Relaxed structures from a DFT study of CH2C(O)O adsorbed on Pt(111)

They can include metastable forms and reference structures, such as a clean host or a free molecule. Learned potentials proposed many of the starting structures, and made any amorphous part.

A slab (C2H2O2Pt76), relaxed in rev-vdW-DF2 with the first 38 atoms held:
82
Lattice="12.1874 0 0 -6.0937 10.5546 0 0 0 22.5" pbc="T T F"
Pt 0 0 6
Pt 4.811 0.555 6
Pt 9.622 1.111 6
Pt 2.245 1.667 6
Pt 7.056 2.222 6
Pt -0.321 2.777 6
Pt 4.49 3.333 6
Pt 9.301 3.889 6
Pt 1.924 4.444 6
Pt 6.735 5 6
Pt -0.641 5.555 6
Pt 4.169 6.111 6
Pt -3.207 6.666 6
Pt 1.604 7.222 6
Pt 6.414 7.777 6
Pt -0.962 8.333 6
Pt 3.849 8.888 6
Pt -3.528 9.444 6
Pt 1.283 9.999 6
Pt 3.207 0.37 8.283
Pt 8.018 0.926 8.283
Pt 0.641 1.481 8.283
Pt 5.452 2.037 8.283
Pt 10.263 2.592 8.283
Pt 2.886 3.148 8.283
Pt 7.697 3.703 8.283
Pt 0.321 4.259 8.283
Pt 5.132 4.814 8.283
Pt -2.245 5.37 8.283
Pt 2.566 5.925 8.283
Pt 7.377 6.481 8.283
Pt 0 7.036 8.283
Pt 4.811 7.592 8.283
Pt -2.566 8.147 8.283
Pt 2.245 8.703 8.283
Pt -5.132 9.258 8.283
Pt -0.321 9.814 8.283
Pt 4.49 10.369 8.283
Pt 6.421 0.729 10.53
Pt 3.852 1.842 10.534
Pt 8.671 2.395 10.534
Pt 1.282 2.958 10.532
Pt 6.097 3.508 10.53
Pt -1.28 4.061 10.535
Pt 3.534 4.621 10.533
Pt 8.343 5.17 10.533
Pt 0.967 5.735 10.537
Pt -1.594 6.843 10.532
Pt 3.217 7.399 10.533
Pt 0.649 8.514 10.53
Pt 2.895 10.18 10.533
Pt 1.598 0.174 10.582
Pt 11.243 1.272 10.572
Pt 5.79 6.309 10.567
Pt -4.165 7.958 10.573
Pt 5.47 9.076 10.58
Pt -1.942 9.62 10.568
Pt 4.86 0.57 12.829
Pt 9.606 1.119 12.839
Pt 2.272 1.703 12.806
Pt 7.072 2.21 12.83
Pt -0.313 2.804 12.838
Pt 4.509 3.328 12.834
Pt 9.316 3.871 12.838
Pt 1.933 4.446 12.834
Pt 6.754 4.946 12.829
Pt -0.62 5.544 12.836
Pt 4.15 6.079 12.829
Pt -3.164 6.615 12.807
Pt 1.612 7.211 12.832
Pt -0.908 8.307 12.828
Pt 3.821 8.876 12.809
Pt 1.295 9.996 12.836
Pt 6.392 7.686 12.866
Pt -3.429 9.448 12.864
Pt 12.144 0.067 12.959
O 6.522 8.085 14.924
O -3.844 9.439 14.925
C -5.129 9.266 14.985
C -6.007 10.448 15.069
H 0.565 0.792 15.471
H 5.182 10.25 15.471

A slab (C2H2O2Pt76), relaxed in rev-vdW-DF2 with the first 38 atoms held:
82
Lattice="12.1874 0 0 -6.0937 10.5546 0 0 0 22.5" pbc="T T F"
Pt 0 0 6
Pt 4.811 0.555 6
Pt 9.622 1.111 6
Pt 2.245 1.667 6
Pt 7.056 2.222 6
Pt -0.321 2.777 6
Pt 4.49 3.333 6
Pt 9.301 3.889 6
Pt 1.924 4.444 6
Pt 6.735 5 6
Pt -0.641 5.555 6
Pt 4.169 6.111 6
Pt -3.207 6.666 6
Pt 1.604 7.222 6
Pt 6.414 7.777 6
Pt -0.962 8.333 6
Pt 3.849 8.888 6
Pt -3.528 9.444 6
Pt 1.283 9.999 6
Pt 3.207 0.37 8.283
Pt 8.018 0.926 8.283
Pt 0.641 1.481 8.283
Pt 5.452 2.037 8.283
Pt 10.263 2.592 8.283
Pt 2.886 3.148 8.283
Pt 7.697 3.703 8.283
Pt 0.321 4.259 8.283
Pt 5.132 4.814 8.283
Pt -2.245 5.37 8.283
Pt 2.566 5.925 8.283
Pt 7.377 6.481 8.283
Pt 0 7.036 8.283
Pt 4.811 7.592 8.283
Pt -2.566 8.147 8.283
Pt 2.245 8.703 8.283
Pt -5.132 9.258 8.283
Pt -0.321 9.814 8.283
Pt 4.49 10.369 8.283
Pt 1.612 0.179 10.532
Pt 6.419 0.742 10.531
Pt 11.235 1.289 10.527
Pt 3.855 1.849 10.539
Pt 8.673 2.406 10.536
Pt 6.104 3.519 10.532
Pt 8.352 5.181 10.54
Pt 5.788 6.291 10.525
Pt -4.151 7.955 10.534
Pt 5.465 9.064 10.533
Pt -1.917 9.625 10.527
Pt 2.894 10.184 10.54
Pt 1.297 2.971 10.564
Pt -1.267 4.082 10.565
Pt 3.522 4.627 10.562
Pt 0.958 5.738 10.581
Pt -1.585 6.835 10.568
Pt 3.203 7.403 10.56
Pt 0.657 8.508 10.565
Pt 4.833 0.559 12.836
Pt 9.64 1.118 12.836
Pt 2.274 1.624 12.83
Pt 7.08 2.229 12.833
Pt -0.322 2.741 12.811
Pt 4.55 3.314 12.827
Pt 9.297 3.877 12.835
Pt 6.764 5.001 12.837
Pt 4.243 6.12 12.808
Pt -3.216 6.682 12.839
Pt 6.441 7.785 12.834
Pt -0.975 8.367 12.814
Pt 3.902 8.92 12.825
Pt -3.513 9.442 12.836
Pt 1.3 10.049 12.831
Pt -6.065 10.553 12.833
Pt 1.989 4.381 12.857
Pt -0.694 5.548 12.949
Pt 1.648 7.298 12.853
O 1.738 4.686 14.926
O 1.487 6.939 14.925
C 0.988 5.743 14.988
C -0.476 5.58 15.06
H -0.809 4.619 15.463
H -1.014 6.446 15.457

A slab (C2H2O2Pt76), relaxed in rev-vdW-DF2 with the first 38 atoms held:
82
Lattice="12.1874 0 0 -6.0937 10.5546 0 0 0 22.5" pbc="T T F"
Pt 0 0 6
Pt 4.811 0.555 6
Pt 9.622 1.111 6
Pt 2.245 1.667 6
Pt 7.056 2.222 6
Pt -0.321 2.777 6
Pt 4.49 3.333 6
Pt 9.301 3.889 6
Pt 1.924 4.444 6
Pt 6.735 5 6
Pt -0.641 5.555 6
Pt 4.169 6.111 6
Pt -3.207 6.666 6
Pt 1.604 7.222 6
Pt 6.414 7.777 6
Pt -0.962 8.333 6
Pt 3.849 8.888 6
Pt -3.528 9.444 6
Pt 1.283 9.999 6
Pt 3.207 0.37 8.283
Pt 8.018 0.926 8.283
Pt 0.641 1.481 8.283
Pt 5.452 2.037 8.283
Pt 10.263 2.592 8.283
Pt 2.886 3.148 8.283
Pt 7.697 3.703 8.283
Pt 0.321 4.259 8.283
Pt 5.132 4.814 8.283
Pt -2.245 5.37 8.283
Pt 2.566 5.925 8.283
Pt 7.377 6.481 8.283
Pt 0 7.036 8.283
Pt 4.811 7.592 8.283
Pt -2.566 8.147 8.283
Pt 2.245 8.703 8.283
Pt -5.132 9.258 8.283
Pt -0.321 9.814 8.283
Pt 4.49 10.369 8.283
Pt 1.613 0.176 10.536
Pt 6.418 0.732 10.54
Pt 11.229 1.295 10.533
Pt 3.856 1.835 10.537
Pt 8.668 2.402 10.534
Pt 1.289 2.955 10.537
Pt 6.1 3.51 10.539
Pt 3.533 4.622 10.533
Pt 8.347 5.18 10.535
Pt 5.778 6.289 10.538
Pt 3.209 7.401 10.53
Pt -4.164 7.957 10.533
Pt 5.457 9.068 10.536
Pt 2.887 10.176 10.538
Pt -1.268 4.097 10.578
Pt 0.957 5.737 10.569
Pt -1.588 6.855 10.577
Pt 0.63 8.512 10.569
Pt -1.907 9.601 10.573
Pt 4.823 0.554 12.834
Pt 9.636 1.109 12.832
Pt 2.26 1.66 12.831
Pt 7.063 2.215 12.833
Pt -0.305 2.755 12.82
Pt 4.506 3.326 12.83
Pt 9.293 3.87 12.823
Pt 1.956 4.43 12.819
Pt 6.739 4.995 12.831
Pt 4.188 6.106 12.83
Pt -3.227 6.665 12.812
Pt 1.653 7.234 12.813
Pt 6.423 7.779 12.831
Pt 3.87 8.888 12.832
Pt -3.523 9.446 12.828
Pt 1.303 10.004 12.83
Pt -6.085 10.549 12.83
Pt -0.636 5.565 12.92
Pt -0.95 8.328 13.001
O -0.614 5.636 14.949
C -0.909 8.123 15.067
H -1.858 8.538 15.44
H -0.09 8.761 15.433
C -0.732 6.742 15.66
O -0.701 6.665 16.88
